Crystal record: FePd2Cu (I4/mmm)

The starting structure is a guess, made by putting other elements into another crystal's structure, and relaxing or resizing it with learned potentials.

How was it computed?
Our DFT code relaxed the cell in PBEsol, with our DFT code's soft PAW datasets, plane waves to 420 eV, Gaussian smearing of 0.1 eV. That geometry also served for the hybrid HSE06 (our DFT code). A copy was also relaxed with the machine-learned potential PET-OMat-S.

Computing times, on virtual CPUs of a shared AMD EPYC server
Method | k-points | One run
PBEsol (our DFT code) | 13×13×13 | 58 s on 1 CPU
TASK (VASP) | 13×13×13 | not given
r2SCAN (VASP) | 13×13×13 | not given
HSE06 (our DFT code) | 12×12×12 | 46 s on 16 CPUs
HISS (our DFT code) | 12×12×12 | 81 s on 16 CPUs
PET-OMat-S | n/a | under 1 s on 1 CPU
PBEsol+DMFT (w2dynamics) | 10×10×10 | not given
One run is the wall time to compute the 4-atom cell from scratch, at fixed geometry with those k-points, plus any analysis of its bands, orbitals and charges, which differs between methods. DMFT's k-points and times are for primitive cells, which can have fewer atoms, and one run covers its bands and all the iterations of its loop.

HSE06 tends to make a metal's bands too wide and its moments too large, so a GGA is often nearer to measurement. The density of states is a broadened average over interpolated bands, and can be 20% or more from the value at the Fermi level itself. Bulk FePd2Cu was computed with parallel spins. At its relaxed geometry under PBEsol, the lower of two antiparallel starts ends about 45 meV per magnetic atom higher, and no other order was tried. A review of the runs doubts the spin moment per atom and formation energy from HISS (our DFT code), as the run may have ended in a false, metastable or unconverged electronic or spin state.

Where are the atoms?
data_FePd2Cu
_symmetry_space_group_name_H-M 'I4/mmm'
_symmetry_Int_Tables_number 139
_cell_length_a 3.879
_cell_length_b 3.879
_cell_length_c 7.002
_cell_angle_alpha 90
_cell_angle_beta 90
_cell_angle_gamma 90
loop_
_atom_site_label
_atom_site_fract_x
_atom_site_fract_y
_atom_site_fract_z
Fe1 0 0 0
Cu1 0 0 0.5
Pd1 0 0.5 0.25

What is known of its stability?
At 0 K, PBEsol finds no imaginary vibration at the zone centre.

What does the calculation predict?
Formation energy (eV/atom): PBEsol gives −0.092, PET-OMat-S gives −0.113
Spin moment per atom (μB): PBEsol gives 0.95, HSE06 gives 1.03
Volume per atom (Å³): PBEsol gives 13.17, PET-OMat-S gives 13.81
Bulk modulus (GPa): PBEsol gives 192, PET-OMat-S gives 156
Density of states at E_F (states/eV per atom): PBEsol gives 0.47, HSE06 gives 0.29

It has no band gap in PBEsol, and the states at the Fermi level are mainly Fe d and Pd d. It has none in HSE06 or HISS either. r2SCAN in the program GPAW has no result, as it didn't converge within the allowed steps. Dynamical mean-field theory (PBEsol+DMFT in w2dynamics; U = 6.6 eV and J = 0.82 eV on Fe d; U = 5.1 eV and J = 0.7 eV on Pd d) describes the paramagnet at 600 K. Such results depend on U and J. The paramagnet is a metal whose carriers scatter strongly off the large moments of Fe, so no mass enhancement is given. It has unscreened d moments of up to 2.9 μB.